Relaxed structures: Fm-3m TbAs(100) on Fm-3m PaAs(100)

1 cell of TbAs(100) on 1 of PaAs(100), with [01-1] along [011]; the film is strained by −1.0% and −1.0% in the plane and +0.5% along its normal. The learned potential PET-MAD placed the film on the substrate, for up to three pairs of terminations. DFT then relaxed up to 6 Å on each side of the interface, with the rest of the substrate held and the rest of the film rigid, and the same atoms of each slab alone.

The interface (8 As, 4 Pa and 4 Tb atoms), relaxed in r2SCAN+rVV10:
16
Lattice="4.0782 0 0 0 4.0782 0 0 0 33.6" pbc="T T F"
As 0.005 4.049 6.583
Pa 2.049 2.017 6.953
Pa 0.011 0 9.584
As 2.045 2.04 9.692
As 0.005 0.007 12.479
Pa 2.044 2.046 12.531
Pa 0 0.012 15.373
As 2.038 2.051 15.455
As 4.075 0.014 18.255
Tb 2.036 2.053 18.344
Tb 4.074 0.015 21.209
As 2.034 2.054 21.207
As 4.072 0.015 24.099
Tb 2.035 2.054 24.128
Tb 4.072 0.017 26.929
As 2.035 2.055 27.073

The strained slab of Fm-3m TbAs(100) alone (4 As and 4 Tb atoms), relaxed in r2SCAN+rVV10:
8
Lattice="4.0782 0 0 0 4.0782 0 0 0 22.4" pbc="T T F"
As 4.069 0.018 6.788
Tb 2.029 2.059 6.936
Tb 4.07 0.017 9.729
As 2.029 2.056 9.769
As 4.071 0.014 12.638
Tb 2.033 2.053 12.668
Tb 4.07 0.017 15.468
As 2.033 2.055 15.612
